Relaxed structures from a DFT study of interstitial Na at the triple Shockley stacking fault (5,3) on (0001) in SiC (P63mc); 4H polytype

They can include metastable forms, forms that only their symmetry keeps from distorting, and reference structures, such as a clean host or a free molecule. Many lattices were held, and may come from another functional. Learned potentials proposed many of the starting structures, and made any amorphous part.

A periodic cell with the fault and a point defect at one site (144 C, 1 Na and 144 Si atoms, charge +1), relaxed in r2SCAN:
289
Lattice="9.2277 -5.3276 0 0 10.6552 0 -1.538 -0.8879 30.1988" pbc="T T T"
Si 9.225 -5.327 0.012
Si 4.611 -2.663 0.011
Si 7.687 -2.663 0.011
Si 3.073 0.001 0.011
Si 6.149 0.001 0.011
Si 9.225 0.001 0.011
Si 1.535 2.665 0.011
Si 4.611 2.665 0.011
Si 7.687 2.665 0.012
Si 3.073 5.329 0.011
Si 6.149 5.329 0.011
Si 1.535 7.992 0.012
C 4.611 -2.663 1.901
C 7.687 -2.663 1.902
C -0.002 0.001 1.902
C 3.074 0.001 1.902
C 6.15 0.001 1.901
C 1.536 2.665 1.901
C 4.611 2.665 1.901
C 7.687 2.665 1.902
C -0.002 5.329 1.902
C 3.074 5.329 1.901
C 6.149 5.329 1.901
C 1.536 7.993 1.902
Si 6.149 -3.551 2.522
Si 1.536 -0.887 2.522
Si 4.612 -0.887 2.522
Si 7.687 -0.887 2.522
Si -0.002 1.777 2.522
Si 3.073 1.777 2.522
Si 6.149 1.777 2.522
Si 1.536 4.441 2.522
Si 4.611 4.441 2.522
Si 7.687 4.441 2.522
Si -0.002 7.105 2.522
Si 3.073 7.104 2.522
C 6.149 -3.55 4.408
C 1.535 -0.887 4.408
C 4.611 -0.887 4.408
C 7.687 -0.887 4.408
C -0.003 1.777 4.408
C 3.073 1.778 4.408
C 6.149 1.777 4.408
C 1.535 4.441 4.408
C 4.611 4.441 4.408
C 7.687 4.441 4.408
C -0.003 7.105 4.408
C 3.073 7.105 4.408
Si 7.687 -4.438 5.034
Si 3.073 -1.774 5.033
Si 6.149 -1.775 5.034
Si 1.535 0.889 5.033
Si 4.611 0.889 5.033
Si 7.687 0.889 5.034
Si -0.003 3.553 5.034
Si 3.073 3.553 5.034
Si 6.149 3.553 5.034
Si 1.535 6.217 5.034
Si 4.611 6.217 5.034
Si -0.003 8.881 5.034
C 7.687 -4.439 6.928
C 3.073 -1.774 6.926
C 6.149 -1.775 6.929
C 1.536 0.888 6.927
C 4.61 0.888 6.926
C 7.686 0.888 6.928
C -0.003 3.552 6.928
C 3.073 3.553 6.928
C 6.148 3.552 6.928
C 1.534 6.217 6.928
C 4.611 6.217 6.928
C -0.004 8.88 6.929
Si 6.149 -3.551 7.545
Si 1.535 -0.887 7.544
Si 4.61 -0.887 7.544
Si 7.687 -0.888 7.545
Si -0.001 1.776 7.543
Si 3.073 1.776 7.544
Si 6.147 1.776 7.543
Si 1.535 4.441 7.545
Si 4.611 4.441 7.545
Si 7.686 4.44 7.545
Si -0.004 7.104 7.545
Si 3.073 7.106 7.543
C 6.152 -3.552 9.436
C 1.536 -0.887 9.436
C 4.611 -0.887 9.436
C 7.689 -0.889 9.436
C 0.001 1.774 9.433
C 3.074 1.776 9.435
C 6.146 1.774 9.433
C 1.536 4.443 9.436
C 4.611 4.443 9.436
C 7.685 4.439 9.437
C -0.005 7.103 9.436
C 3.073 7.109 9.433
Si 7.694 -2.667 10.049
Si 7.681 2.661 10.05
Si 3.074 5.336 10.049
Si 4.614 -2.663 10.051
Si -0.003 -0.001 10.051
Si 3.074 0.001 10.055
Si 6.15 -0.001 10.051
Si 1.537 2.666 10.051
Si 4.61 2.666 10.051
Si -0.002 5.328 10.057
Si 6.149 5.328 10.057
Si 1.533 7.992 10.051
C 4.62 -2.662 11.946
C 7.705 -2.672 11.94
C -0.005 -0.006 11.946
C 6.153 -0.006 11.946
C 1.541 2.671 11.946
C 4.608 2.67 11.946
C 7.672 2.655 11.941
C 3.075 5.348 11.94
C 1.53 7.993 11.946
C 3.074 0.001 11.951
C -0.001 5.329 11.953
C 6.15 5.328 11.953
Si 6.174 -1.788 12.536
Si 3.075 3.579 12.536
Si -0.024 8.867 12.536
Si 7.691 -4.445 12.572
Si 3.074 -1.78 12.559
Si 1.532 0.891 12.559
Si 4.617 0.891 12.559
Si 7.686 0.882 12.573
Si 0.006 3.554 12.572
Si 6.144 3.554 12.573
Si 1.532 6.222 12.572
Si 4.617 6.222 12.573
C 3.075 -1.8 14.448
C 6.249 -1.831 14.43
C 1.516 0.901 14.448
C 4.635 0.901 14.449
C 3.075 3.665 14.429
C -0.099 8.824 14.43
C 7.698 -4.455 14.47
C 7.68 0.872 14.47
C 0.018 3.554 14.469
C 6.133 3.553 14.47
C 1.527 6.232 14.47
C 4.624 6.232 14.47
Si 1.359 -0.99 15.021
Si 4.791 -0.989 15.022
Si 3.076 1.982 15.022
Si 6.174 -3.582 15.105
Si 7.728 -0.891 15.105
Si -0.005 1.78 15.103
Si 6.157 1.78 15.103
Si 7.65 4.437 15.105
Si 1.522 4.476 15.105
Si 4.629 4.476 15.105
Si -0.023 7.072 15.105
Si 3.076 7.098 15.103
Na 3.074 0 15.747
C 6.159 -3.554 16.99
C 1.51 -0.902 17.014
C 4.641 -0.902 17.013
C 7.697 -0.891 16.99
C 0.003 1.775 16.994
C 3.076 1.808 17.014
C 6.148 1.775 16.994
C 1.539 4.449 16.99
C 4.614 4.449 16.99
C 7.682 4.436 16.99
C -0.008 7.101 16.99
C 3.076 7.109 16.994
Si 4.623 -2.674 17.64
Si 7.694 -2.665 17.632
Si -0.015 -0.001 17.64
Si 6.166 -0.001 17.64
Si 1.533 2.679 17.64
Si 4.619 2.679 17.64
Si 7.685 2.662 17.632
Si 0 5.329 17.633
Si 3.076 5.335 17.632
Si 6.152 5.329 17.633
Si 1.528 7.982 17.64
Si 3.076 0.002 17.856
C 4.614 -2.664 19.53
C 7.69 -2.663 19.522
C -0.002 0.001 19.53
C 6.153 0.002 19.53
C 1.536 2.666 19.53
C 4.614 2.666 19.53
C 7.689 2.665 19.522
C 0 5.329 19.521
C 3.076 5.33 19.522
C 6.152 5.329 19.521
C 1.537 7.991 19.53
C 3.075 0.001 19.644
Si 6.155 -3.553 20.157
Si 1.511 -0.902 20.193
Si 4.639 -0.902 20.193
Si 7.693 -0.888 20.157
Si -0.003 1.778 20.161
Si 3.075 1.806 20.193
Si 6.153 1.778 20.161
Si 1.538 4.445 20.157
Si 4.614 4.445 20.158
Si 7.686 4.439 20.158
Si -0.004 7.103 20.158
Si 3.075 7.102 20.16
C 6.152 -3.552 22.038
C 7.689 -0.889 22.038
C -0.002 1.777 22.04
C 6.149 1.777 22.04
C 1.536 4.443 22.038
C 4.611 4.443 22.038
C 7.686 4.439 22.039
C -0.004 7.103 22.038
C 3.074 7.105 22.04
C 1.529 -0.891 22.059
C 4.619 -0.891 22.059
C 3.074 1.785 22.059
Si 7.688 -4.441 22.671
Si 3.074 -1.779 22.679
Si 6.157 -1.779 22.679
Si 1.533 0.891 22.679
Si 4.615 0.89 22.679
Si 7.687 0.887 22.671
Si -0.001 3.553 22.671
Si 3.074 3.561 22.679
Si 6.148 3.553 22.671
Si 1.535 6.217 22.671
Si 4.613 6.218 22.671
Si -0.009 8.876 22.679
C 7.687 -4.44 24.551
C 3.073 -1.776 24.555
C 6.152 -1.777 24.556
C 1.535 0.889 24.555
C 4.612 0.889 24.555
C 7.687 0.888 24.551
C -0.002 3.552 24.551
C 3.073 3.556 24.556
C 6.148 3.552 24.551
C 1.535 6.217 24.551
C 4.612 6.216 24.551
C -0.006 8.878 24.556
Si 4.612 -2.664 25.187
Si 7.689 -2.665 25.187
Si -0.004 0 25.187
Si 3.073 0 25.188
Si 6.15 0 25.187
Si 1.535 2.666 25.187
Si 4.611 2.665 25.187
Si 7.685 2.663 25.187
Si -0.003 5.328 25.185
Si 3.073 5.331 25.187
Si 6.149 5.328 25.185
Si 1.534 7.991 25.187
C 4.612 -2.663 27.073
C 7.688 -2.664 27.073
C -0.003 0 27.073
C 3.073 0.001 27.073
C 6.149 0 27.073
C 1.535 2.665 27.073
C 4.611 2.665 27.073
C 7.686 2.664 27.073
C -0.003 5.329 27.072
C 3.073 5.33 27.073
C 6.149 5.328 27.072
C 1.535 7.992 27.073
Si 7.687 -4.439 27.698
Si 3.073 -1.775 27.698
Si 6.15 -1.775 27.698
Si 1.535 0.889 27.698
Si 4.611 0.889 27.698
Si 7.687 0.888 27.698
Si -0.003 3.553 27.698
Si 3.073 3.553 27.698
Si 6.149 3.553 27.698
Si 1.535 6.217 27.698
Si 4.611 6.216 27.698
Si -0.003 8.88 27.698
C 7.687 -4.439 29.58
C 3.073 -1.775 29.58
C 6.149 -1.775 29.58
C 1.535 0.889 29.58
C 4.611 0.889 29.58
C 7.687 0.889 29.58
C -0.003 3.553 29.58
C 3.073 3.553 29.58
C 6.149 3.553 29.58
C 1.535 6.217 29.58
C 4.611 6.217 29.58
C -0.003 8.88 29.58

A periodic cell with the fault and a point defect at one site (144 C, 1 Na and 144 Si atoms, charge +1), relaxed in r2SCAN:
289
Lattice="9.2277 -5.3276 0 0 10.6552 0 -1.538 -0.8879 30.1988" pbc="T T T"
C 7.592 -2.606 1.849
C 4.713 2.721 1.849
C 1.539 7.878 1.849
C 4.595 -2.664 1.886
C -0.019 -0.01 1.87
C 3.097 -0.01 1.87
C 6.144 0.019 1.886
C 1.539 2.688 1.87
C 7.711 2.664 1.886
C -0.01 5.312 1.886
C 3.088 5.312 1.886
C 6.162 5.346 1.886
Si 9.052 -3.448 2.436
Si 3.253 1.879 2.437
Si 1.539 9.564 2.436
Si 6.114 -3.547 2.521
Si 4.62 -0.89 2.52
Si 7.668 -0.855 2.521
Si 6.192 1.781 2.521
Si 1.539 4.446 2.52
Si 7.686 4.438 2.52
Si 4.638 4.472 2.521
Si -0.015 7.069 2.521
Si 3.093 7.069 2.521
Na 1.538 0.888 3.168
C 6.145 -3.547 4.406
C 1.539 -0.92 4.43
C 4.612 -0.885 4.41
C 7.683 -0.883 4.406
C -0.027 1.793 4.43
C 3.105 1.793 4.43
C 6.16 1.781 4.406
C 1.539 4.437 4.41
C 4.622 4.445 4.406
C 7.694 4.442 4.411
C 0.001 7.095 4.406
C 3.077 7.096 4.406
Si 6.148 -1.772 5.049
Si 7.69 0.889 5.05
Si 6.157 3.555 5.049
Si 1.539 6.211 5.049
Si 4.615 6.216 5.05
Si 7.676 -4.436 5.056
Si 3.082 -1.789 5.056
Si 4.629 0.891 5.056
Si -0.009 3.564 5.056
Si 3.086 3.564 5.056
Si -0.004 8.866 5.056
Si 1.539 0.889 5.275
C 7.688 -4.44 6.947
C 3.077 -1.777 6.947
C 6.152 -1.776 6.939
C 4.615 0.888 6.947
C 7.69 0.888 6.938
C 0 3.553 6.947
C 3.076 3.553 6.947
C 6.152 3.552 6.939
C 1.538 6.215 6.939
C 4.614 6.216 6.938
C -0.001 8.878 6.947
C 1.538 0.888 7.062
Si 6.148 -3.55 7.575
Si 1.538 -0.918 7.611
Si 4.616 -0.889 7.577
Si 7.687 -0.886 7.575
Si -0.026 1.791 7.611
Si 3.102 1.791 7.611
Si 6.155 1.778 7.575
Si 1.538 4.443 7.577
Si 4.617 4.442 7.575
Si 7.687 4.438 7.577
Si 0 7.1 7.575
Si 3.076 7.1 7.575
C 6.15 -3.551 9.456
C 1.538 -0.896 9.477
C 4.613 -0.888 9.457
C 7.687 -0.888 9.456
C -0.007 1.78 9.477
C 3.083 1.78 9.477
C 6.153 1.777 9.456
C 1.538 4.439 9.457
C 4.615 4.44 9.456
C 7.689 4.439 9.457
C 0 7.101 9.456
C 3.075 7.101 9.456
Si 4.612 -2.665 10.088
Si 7.682 -2.66 10.097
Si -0.004 -0.002 10.097
Si 3.079 -0.002 10.097
Si 6.151 0.001 10.089
Si 1.538 2.667 10.097
Si 4.621 2.668 10.097
Si 7.691 2.663 10.088
Si -0.001 5.326 10.088
Si 3.077 5.326 10.089
Si 6.152 5.329 10.088
Si 1.538 7.983 10.097
C 4.613 -2.664 11.969
C 7.687 -2.662 11.975
C -0.001 -0.001 11.974
C 3.077 -0.001 11.974
C 6.152 0.001 11.969
C 1.538 2.664 11.974
C 4.617 2.665 11.975
C 7.691 2.664 11.969
C 0 5.327 11.969
C 3.077 5.327 11.969
C 6.152 5.328 11.969
C 1.538 7.988 11.974
Si 7.689 -4.439 12.601
Si 3.076 -1.777 12.601
Si 6.15 -1.775 12.601
Si 1.538 0.888 12.602
Si 4.615 0.889 12.601
Si 7.69 0.888 12.599
Si -0.001 3.552 12.601
Si 3.077 3.552 12.601
Si 6.154 3.553 12.601
Si 1.538 6.213 12.601
Si 4.614 6.215 12.599
Si 0 8.878 12.601
C 7.69 -4.44 14.482
C 3.076 -1.776 14.482
C 6.151 -1.775 14.482
C 1.538 0.888 14.483
C 4.614 0.888 14.482
C 7.69 0.888 14.481
C 0 3.552 14.482
C 3.077 3.552 14.482
C 6.153 3.552 14.482
C 1.538 6.214 14.482
C 4.614 6.215 14.481
C 0 8.879 14.482
Si 6.152 -3.552 15.108
Si 1.538 -0.888 15.109
Si 4.614 -0.888 15.109
Si 7.69 -0.888 15.108
Si 0 1.776 15.109
Si 3.076 1.776 15.109
Si 6.153 1.776 15.108
Si 1.538 4.439 15.109
Si 4.615 4.44 15.108
Si 7.691 4.44 15.109
Si 0 7.103 15.108
Si 3.076 7.103 15.108
C 6.152 -3.552 16.991
C 1.538 -0.888 16.991
C 4.614 -0.888 16.992
C 7.69 -0.888 16.991
C 0 1.776 16.991
C 3.076 1.776 16.991
C 6.152 1.776 16.991
C 1.538 4.439 16.992
C 4.614 4.44 16.991
C 7.69 4.44 16.992
C 0 7.103 16.991
C 3.076 7.103 16.991
Si 4.614 -2.664 17.621
Si 7.69 -2.664 17.62
Si 0 0 17.621
Si 3.076 0 17.621
Si 6.152 0 17.621
Si 1.538 2.664 17.621
Si 4.614 2.664 17.62
Si 7.69 2.664 17.621
Si 0 5.328 17.621
Si 3.076 5.327 17.621
Si 6.152 5.328 17.621
Si 1.538 7.991 17.62
C 4.614 -2.664 19.511
C 7.69 -2.664 19.511
C 0 0 19.511
C 3.075 0 19.511
C 6.151 0 19.511
C 1.537 2.664 19.511
C 4.613 2.664 19.511
C 7.689 2.664 19.511
C 0 5.328 19.511
C 3.076 5.328 19.511
C 6.152 5.328 19.511
C 1.538 7.992 19.511
Si 6.152 -3.552 20.131
Si 1.537 -0.888 20.132
Si 4.613 -0.888 20.131
Si 7.689 -0.888 20.131
Si -0.001 1.776 20.132
Si 3.075 1.776 20.131
Si 6.151 1.776 20.131
Si 1.537 4.44 20.131
Si 4.613 4.439 20.131
Si 7.689 4.44 20.132
Si -0.001 7.104 20.131
Si 3.076 7.103 20.131
C 6.152 -3.552 22.018
C 1.537 -0.888 22.019
C 4.613 -0.888 22.018
C 7.689 -0.888 22.018
C -0.001 1.775 22.019
C 3.074 1.775 22.018
C 6.151 1.776 22.018
C 1.537 4.44 22.018
C 4.613 4.439 22.018
C 7.689 4.44 22.019
C -0.001 7.104 22.018
C 3.075 7.103 22.018
Si 7.689 -4.44 22.64
Si 3.075 -1.776 22.639
Si 6.151 -1.776 22.638
Si 1.537 0.888 22.64
Si 4.613 0.888 22.638
Si 7.689 0.888 22.638
Si -0.001 3.552 22.639
Si 3.075 3.551 22.638
Si 6.151 3.552 22.639
Si 1.537 6.216 22.638
Si 4.614 6.215 22.638
Si -0.001 8.88 22.64
C 7.69 -4.44 24.53
C 3.075 -1.775 24.528
C 6.152 -1.776 24.526
C 1.537 0.888 24.53
C 4.613 0.888 24.526
C 7.69 0.889 24.526
C 0 3.552 24.528
C 3.075 3.552 24.526
C 6.152 3.552 24.528
C 1.538 6.217 24.526
C 4.614 6.216 24.526
C 0 8.88 24.53
Si 4.614 -2.664 25.149
Si 6.152 0 25.147
Si 4.614 2.664 25.149
Si 0 5.328 25.149
Si 3.076 5.328 25.147
Si 7.69 -2.663 25.152
Si 0 0 25.156
Si 3.076 0 25.152
Si 1.538 2.664 25.152
Si 7.69 2.664 25.152
Si 6.152 5.328 25.152
Si 1.538 7.992 25.152
C 4.615 -2.663 27.044
C 7.691 -2.662 27.049
C 3.077 0.001 27.049
C 6.152 0.001 27.04
C 1.539 2.666 27.049
C 4.614 2.664 27.044
C 7.69 2.664 27.049
C 0.001 5.33 27.044
C 3.077 5.328 27.04
C 6.152 5.328 27.049
C 1.539 7.992 27.049
C 0.001 0.001 27.058
Si 7.688 -4.437 27.667
Si 3.08 -1.776 27.662
Si 6.151 -1.772 27.657
Si 1.541 0.89 27.667
Si 4.618 0.888 27.657
Si 7.688 0.886 27.657
Si 0.001 3.556 27.662
Si 3.078 3.556 27.657
Si 6.15 3.551 27.662
Si 1.541 6.214 27.657
Si 4.611 6.216 27.657
Si 0.001 8.877 27.667
C 6.149 -1.766 29.549
C 4.624 0.889 29.549
C 7.686 0.881 29.548
C 3.082 3.561 29.549
C 1.544 6.209 29.549
C 4.606 6.216 29.548
C 7.684 -4.434 29.566
C 3.082 -1.777 29.553
C 1.546 0.893 29.566
C 0.001 3.558 29.553
C 6.149 3.55 29.553
C 0.001 8.872 29.566
Si 6.129 -3.537 30.151
Si 1.549 -0.892 30.176
Si 4.613 -0.882 30.182
Si 7.688 -0.891 30.182
Si 0.001 1.789 30.176
Si 3.101 1.791 30.151
Si 6.158 1.777 30.183
Si 1.542 4.436 30.182
Si 4.618 4.445 30.183
Si 7.681 4.435 30.176
Si 0.001 7.077 30.15
Si 3.072 7.105 30.182

A periodic cell with the fault and a point defect at one site (144 C, 1 Na and 144 Si atoms, charge +1), relaxed in r2SCAN:
289
Lattice="9.2277 -5.3276 0 0 10.6552 0 -1.538 -0.8879 30.1988" pbc="T T T"
Si 7.689 -2.664 0.02
Si 0 -0.001 0.019
Si 3.076 -0.002 0.02
Si 6.153 -0.001 0.019
Si 1.537 2.663 0.02
Si 4.615 2.663 0.02
Si 7.692 2.664 0.02
Si -0.001 5.327 0.02
Si 3.076 5.327 0.019
Si 6.154 5.327 0.02
Si 1.538 7.989 0.02
Si 4.614 7.989 0.02
C 4.615 -2.665 1.906
C 7.69 -2.664 1.906
C 0.001 -0.001 1.906
C 3.077 -0.001 1.906
C 6.153 -0.001 1.906
C 1.539 2.663 1.906
C 4.615 2.663 1.906
C 7.692 2.664 1.906
C 0.001 5.327 1.906
C 3.077 5.327 1.906
C 6.154 5.327 1.906
C 1.539 7.99 1.906
Si 6.153 -3.552 2.531
Si 1.539 -0.889 2.531
Si 4.615 -0.889 2.531
Si 7.691 -0.888 2.531
Si 0.001 1.775 2.531
Si 3.077 1.775 2.531
Si 6.153 1.775 2.531
Si 1.539 4.439 2.531
Si 4.615 4.439 2.531
Si 7.691 4.439 2.531
Si 0.001 7.103 2.531
Si 3.077 7.102 2.531
C 6.153 -3.553 4.413
C 1.539 -0.889 4.413
C 4.615 -0.889 4.413
C 7.691 -0.889 4.413
C 0.001 1.775 4.413
C 3.077 1.775 4.413
C 6.153 1.775 4.413
C 1.539 4.439 4.413
C 4.615 4.439 4.413
C 7.691 4.439 4.413
C 0.001 7.102 4.413
C 3.077 7.102 4.413
Si 7.691 -4.441 5.043
Si 3.077 -1.777 5.043
Si 6.153 -1.777 5.043
Si 1.539 0.887 5.043
Si 4.615 0.887 5.043
Si 7.691 0.887 5.043
Si 0.001 3.551 5.043
Si 3.077 3.551 5.043
Si 6.153 3.551 5.043
Si 1.539 6.214 5.043
Si 4.615 6.214 5.043
Si 0.001 8.878 5.043
C 7.691 -4.441 6.933
C 3.076 -1.777 6.933
C 6.152 -1.777 6.933
C 1.539 0.887 6.933
C 4.614 0.887 6.932
C 7.69 0.887 6.933
C 0.001 3.55 6.933
C 3.077 3.55 6.932
C 6.153 3.551 6.932
C 1.539 6.214 6.933
C 4.615 6.214 6.933
C 0.001 8.878 6.933
Si 6.152 -3.553 7.553
Si 1.539 -0.889 7.554
Si 4.614 -0.889 7.553
Si 7.69 -0.889 7.553
Si 0.001 1.775 7.554
Si 3.076 1.775 7.554
Si 6.152 1.775 7.553
Si 1.539 4.438 7.553
Si 4.615 4.438 7.553
Si 7.691 4.439 7.553
Si 0.001 7.102 7.553
Si 3.077 7.102 7.553
C 6.153 -3.552 9.44
C 1.539 -0.889 9.441
C 4.614 -0.888 9.44
C 7.69 -0.889 9.44
C 0.001 1.775 9.441
C 3.077 1.775 9.441
C 6.153 1.775 9.44
C 1.539 4.438 9.44
C 4.615 4.439 9.44
C 7.691 4.439 9.44
C 0.001 7.102 9.44
C 3.077 7.102 9.44
Si 4.614 -2.664 10.06
Si 7.691 -2.665 10.061
Si 0.001 -0.001 10.062
Si 3.076 -0.001 10.062
Si 6.152 -0.001 10.06
Si 1.539 2.662 10.062
Si 4.615 2.663 10.061
Si 7.691 2.663 10.06
Si 0.001 5.326 10.06
Si 3.077 5.326 10.06
Si 6.153 5.327 10.06
Si 1.539 7.991 10.061
C 4.615 -2.664 11.949
C 6.153 0 11.949
C 7.692 2.664 11.949
C 0.002 5.326 11.949
C 3.077 5.326 11.949
C 6.154 5.327 11.949
C 7.691 -2.664 11.95
C 0.002 0 11.953
C 3.077 0 11.953
C 1.539 2.663 11.953
C 4.615 2.663 11.951
C 1.539 7.991 11.95
Si 7.691 -4.44 12.57
Si 3.077 -1.776 12.57
Si 6.153 -1.776 12.567
Si 1.539 0.887 12.574
Si 4.615 0.888 12.57
Si 7.691 0.888 12.565
Si 0.001 3.551 12.57
Si 3.077 3.551 12.57
Si 6.154 3.552 12.567
Si 1.539 6.215 12.567
Si 4.615 6.215 12.565
Si 0.002 8.879 12.57
C 7.691 -4.44 14.463
C 3.078 -1.776 14.463
C 6.154 -1.776 14.458
C 1.54 0.888 14.471
C 4.616 0.888 14.463
C 7.692 0.888 14.454
C 0.001 3.552 14.463
C 3.078 3.552 14.463
C 6.153 3.551 14.458
C 1.54 6.216 14.458
C 4.616 6.215 14.454
C 0.001 8.879 14.463
Si 6.15 -3.553 15.073
Si 1.539 -0.891 15.083
Si 4.618 -0.89 15.078
Si 7.69 -0.885 15.073
Si -0.001 1.777 15.083
Si 3.08 1.777 15.083
Si 6.157 1.775 15.073
Si 1.54 4.442 15.078
Si 4.617 4.443 15.073
Si 7.689 4.438 15.078
Si -0.001 7.101 15.073
Si 3.08 7.1 15.073
C 6.143 -3.553 16.964
C 1.539 -0.897 16.982
C 4.619 -0.891 16.969
C 7.686 -0.881 16.964
C -0.006 1.779 16.983
C 3.084 1.78 16.983
C 6.162 1.775 16.964
C 1.539 4.444 16.969
C 4.619 4.447 16.964
C 7.686 4.437 16.969
C -0.004 7.095 16.964
C 3.082 7.095 16.964
Si 4.609 -2.665 17.597
Si 7.666 -2.651 17.566
Si -0.009 -0.006 17.592
Si 3.086 -0.006 17.592
Si 6.15 0.004 17.597
Si 1.539 2.675 17.592
Si 4.639 2.677 17.566
Si 7.696 2.663 17.598
Si -0.002 5.323 17.597
Si 3.079 5.323 17.597
Si 6.155 5.332 17.597
Si 1.539 7.963 17.566
C 4.594 -2.666 19.499
C 7.591 -2.608 19.463
C -0.02 -0.013 19.485
C 3.095 -0.012 19.484
C 6.143 0.016 19.499
C 1.538 2.686 19.485
C 4.712 2.72 19.463
C 7.709 2.661 19.5
C -0.011 5.31 19.499
C 3.086 5.31 19.499
C 6.16 5.344 19.499
C 1.538 7.876 19.463
Si 6.113 -3.549 20.135
Si 1.537 -1.094 20.051
Si 4.619 -0.892 20.133
Si 7.667 -0.857 20.135
Si 6.19 1.778 20.135
Si -0.177 1.877 20.052
Si 3.252 1.877 20.052
Si 1.538 4.445 20.133
Si 7.684 4.435 20.133
Si 4.636 4.47 20.135
Si -0.017 7.067 20.135
Si 3.092 7.067 20.135
Na 1.537 0.886 20.78
C 6.144 -3.55 22.02
C 1.537 -0.921 22.046
C 4.611 -0.889 22.023
C 7.682 -0.885 22.02
C -0.028 1.79 22.046
C 3.103 1.791 22.046
C 6.158 1.778 22.021
C 1.537 4.437 22.023
C 4.619 4.443 22.021
C 7.69 4.439 22.023
C -0.001 7.094 22.02
C 3.075 7.094 22.02
Si 7.674 -4.442 22.666
Si 3.083 -1.79 22.666
Si 6.148 -1.776 22.658
Si 4.628 0.886 22.666
Si 7.689 0.886 22.659
Si -0.008 3.563 22.666
Si 3.082 3.563 22.666
Si 6.154 3.552 22.659
Si 1.537 6.211 22.658
Si 4.613 6.214 22.66
Si -0.008 8.866 22.666
Si 1.537 0.887 22.884
C 6.153 -1.778 24.542
C 7.689 0.887 24.542
C 6.149 3.549 24.542
C 1.537 6.216 24.542
C 4.613 6.214 24.542
C 7.687 -4.443 24.55
C 3.078 -1.778 24.55
C 4.615 0.884 24.55
C 0 3.553 24.55
C 3.074 3.553 24.55
C -0.004 8.877 24.55
C 1.537 0.887 24.667
Si 4.617 -2.668 25.185
Si 7.688 -2.665 25.186
Si -0.027 -0.017 25.22
Si 3.102 -0.017 25.22
Si 6.156 -0.004 25.185
Si 1.537 2.693 25.22
Si 4.614 2.663 25.186
Si 7.685 2.66 25.185
Si -0.001 5.331 25.185
Si 3.076 5.331 25.185
Si 6.147 5.324 25.185
Si 1.537 7.989 25.186
C 4.615 -2.666 27.071
C 7.69 -2.666 27.073
C -0.007 -0.005 27.092
C 3.083 -0.005 27.092
C 6.154 -0.002 27.071
C 1.538 2.67 27.092
C 4.613 2.662 27.073
C 7.688 2.661 27.071
C 0 5.329 27.071
C 3.076 5.328 27.071
C 6.15 5.325 27.071
C 1.538 7.991 27.073
Si 7.684 -4.44 27.709
Si 3.078 -1.783 27.709
Si 6.152 -1.777 27.702
Si 1.538 0.887 27.71
Si 4.62 0.888 27.709
Si 7.69 0.887 27.702
Si -0.004 3.555 27.709
Si 3.079 3.555 27.709
Si 6.151 3.55 27.702
Si 1.538 6.215 27.702
Si 4.614 6.214 27.702
Si -0.002 8.872 27.709
C 7.688 -4.44 29.586
C 3.077 -1.779 29.586
C 6.152 -1.777 29.582
C 1.538 0.887 29.586
C 4.616 0.888 29.586
C 7.69 0.887 29.582
C -0.002 3.552 29.586
C 3.078 3.552 29.586
C 6.153 3.551 29.582
C 1.538 6.214 29.582
C 4.614 6.215 29.582
C 0 8.876 29.586
